Relaxed structures: Fm-3m KH(100) on Fm-3m MgSe(100)

5 cells of KH(100) on 5 of MgSe(100), with [03-1] along [01-3]; the film is strained by −3.1% and −3.1% in the plane and +0.6% along its normal. The learned potential PET-MAD placed the film on the substrate, for up to three pairs of terminations. DFT then relaxed up to 6 Å on each side of the interface, with the rest of the substrate held and the rest of the film rigid, and the same atoms of each slab alone.

The interface (35 H, 35 K, 35 Mg and 35 Se atoms), relaxed in r2SCAN+rVV10:
140
Lattice="3.8544 7.7089 0 -7.7089 3.8544 0 0 0 50.4" pbc="T T F"
Se -1.921 1.92 6.765
Se -5.775 5.774 6.765
Se -1.921 5.774 6.765
Se 1.933 5.774 6.765
Se -1.921 9.629 6.765
Mg -3.849 3.851 6.978
Mg 0.005 3.851 6.978
Mg -3.849 7.705 6.978
Mg 0.005 7.705 6.978
Mg -3.849 11.56 6.978
Mg -1.926 1.928 9.502
Mg -5.781 5.783 9.502
Mg -1.926 5.783 9.502
Mg 1.928 5.783 9.502
Mg -1.926 9.637 9.502
Se -3.856 3.852 9.609
Se -0.002 3.852 9.609
Se -3.856 7.706 9.609
Se -0.002 7.706 9.609
Se 3.853 7.706 9.609
Mg 0 0 12.296
Se -1.927 1.927 12.296
Mg -3.854 3.854 12.296
Mg 0 3.854 12.296
Se -5.782 5.782 12.296
Se -1.927 5.782 12.296
Se 1.927 5.782 12.296
Mg -3.854 7.709 12.296
Mg 0 7.709 12.296
Se -1.927 9.636 12.296
Se 0 0 15.022
Mg -1.927 1.927 15.022
Se -3.854 3.854 15.022
Se 0 3.854 15.022
Mg -5.782 5.782 15.022
Mg -1.927 5.782 15.022
Mg 1.927 5.782 15.022
Se -3.854 7.709 15.022
Se 0 7.709 15.022
Mg -1.927 9.636 15.022
Mg 0 0 17.747
Se -1.927 1.927 17.747
Mg -3.854 3.854 17.747
Mg 0 3.854 17.747
Se -5.782 5.782 17.747
Se -1.927 5.782 17.747
Se 1.927 5.782 17.747
Mg -3.854 7.709 17.747
Mg 0 7.709 17.747
Se -1.927 9.636 17.747
Se -0.003 3.849 20.435
Se -7.7 3.852 20.428
Se -3.849 3.866 20.425
Se -3.862 7.715 20.432
Mg -1.954 1.897 20.544
Mg -5.783 5.787 20.503
Mg -1.894 5.817 20.549
Se 0 7.712 20.537
Mg -1.895 9.608 20.541
Mg 1.894 5.813 20.551
Mg -7.698 3.858 22.998
Mg -3.858 3.87 22.988
Mg 0 3.852 23.014
Mg -3.862 7.708 23.005
Se -1.887 1.96 23.307
Se -5.78 5.784 23.288
Se -1.963 5.756 23.318
Se 1.955 5.751 23.32
Se -1.957 9.681 23.304
Mg 0.003 7.737 23.634
H 0.007 7.791 25.521
K -3.421 2.954 26.552
K -0.383 5.186 26.574
K 2.743 7.514 26.554
K -2.712 8.331 26.567
K -5.76 5.995 26.708
H -0.765 2.519 26.839
H -6.133 3.283 26.836
H 2.327 4.85 26.887
H -3.053 5.63 26.877
K -0.736 2.556 29.533
H -3.458 2.853 29.478
K -6.169 3.313 29.53
K 2.363 4.829 29.548
H -0.352 5.283 29.505
K -3.075 5.591 29.544
H 2.663 7.556 29.489
H -2.613 8.304 29.5
H -5.762 5.996 29.604
K 0.023 7.922 29.666
H -0.746 2.531 32.386
K -3.444 2.917 32.386
H -6.142 3.302 32.386
H 2.338 4.844 32.386
K -0.36 5.23 32.386
H -3.058 5.615 32.386
K -5.757 6 32.386
K 2.723 7.542 32.386
H 0.025 7.928 32.386
K -2.673 8.313 32.386
K -0.746 2.531 35.215
H -3.444 2.917 35.215
K -6.142 3.302 35.215
K 2.338 4.844 35.215
H -0.36 5.23 35.215
K -3.058 5.615 35.215
H -5.757 6 35.215
H 2.723 7.542 35.215
K 0.025 7.928 35.215
H -2.673 8.313 35.215
H -0.746 2.531 38.043
K -3.444 2.917 38.043
H -6.142 3.302 38.043
H 2.338 4.844 38.043
K -0.36 5.23 38.043
H -3.058 5.615 38.043
K -5.757 6 38.043
K 2.723 7.542 38.043
H 0.025 7.928 38.043
K -2.673 8.313 38.043
K -0.743 2.536 40.853
H -3.444 2.923 40.853
K -6.139 3.307 40.853
K 2.341 4.848 40.853
H -0.36 5.236 40.853
K -3.056 5.619 40.853
H -5.756 6.006 40.853
H 2.724 7.548 40.853
K 0.028 7.932 40.853
H -2.673 8.319 40.853
H -0.759 2.529 43.641
H -6.155 3.3 43.641
H 2.324 4.842 43.641
H -3.072 5.613 43.641
H 0.012 7.926 43.641
K -3.45 2.917 43.698
K -0.366 5.23 43.698
K -5.763 6.001 43.698
K 2.717 7.542 43.698
K -2.679 8.313 43.698

The strained slab of Fm-3m KH(100) alone (35 H and 35 K atoms), relaxed in r2SCAN+rVV10:
70
Lattice="3.8544 7.7089 0 -7.7089 3.8544 0 0 0 30.24" pbc="T T F"
K -3.442 2.921 6.634
K -0.356 5.237 6.64
K 2.725 7.548 6.634
K -2.668 8.317 6.635
H -0.755 2.533 6.703
H -6.145 3.301 6.701
H 2.333 4.85 6.702
H -3.059 5.618 6.701
K -5.754 6.007 6.659
H 0.024 7.93 6.703
K -0.741 2.536 9.49
H -3.444 2.921 9.487
K -6.133 3.305 9.488
K 2.345 4.852 9.491
H -0.357 5.235 9.487
K -3.049 5.62 9.49
H -5.755 6.006 9.49
H 2.725 7.548 9.486
K 0.033 7.934 9.484
H -2.67 8.316 9.488
H -0.733 2.537 12.295
K -3.431 2.923 12.295
H -6.129 3.308 12.295
H 2.351 4.85 12.295
K -0.347 5.236 12.295
H -3.045 5.621 12.295
K -5.743 6.006 12.295
K 2.736 7.548 12.295
H 0.038 7.934 12.295
K -2.66 8.319 12.295
K -0.733 2.537 15.123
H -3.431 2.923 15.123
K -6.129 3.308 15.123
K 2.351 4.85 15.123
H -0.347 5.236 15.123
K -3.045 5.621 15.123
H -5.743 6.006 15.123
H 2.736 7.548 15.123
K 0.038 7.934 15.123
H -2.66 8.319 15.123
H -0.733 2.537 17.951
K -3.431 2.923 17.951
H -6.129 3.308 17.951
H 2.351 4.85 17.951
K -0.347 5.236 17.951
H -3.045 5.621 17.951
K -5.743 6.006 17.951
K 2.736 7.548 17.951
H 0.038 7.934 17.951
K -2.66 8.319 17.951
K -0.73 2.542 20.762
H -3.43 2.929 20.762
K -6.126 3.313 20.762
K 2.354 4.854 20.762
H -0.347 5.242 20.762
K -3.042 5.625 20.762
H -5.743 6.012 20.762
H 2.737 7.554 20.762
K 0.041 7.938 20.762
H -2.659 8.325 20.762
H -0.746 2.535 23.55
H -6.142 3.306 23.55
H 2.337 4.848 23.55
H -3.059 5.619 23.55
H 0.025 7.932 23.55
K -3.437 2.923 23.606
K -0.353 5.236 23.606
K -5.749 6.007 23.606
K 2.731 7.548 23.606
K -2.666 8.319 23.606
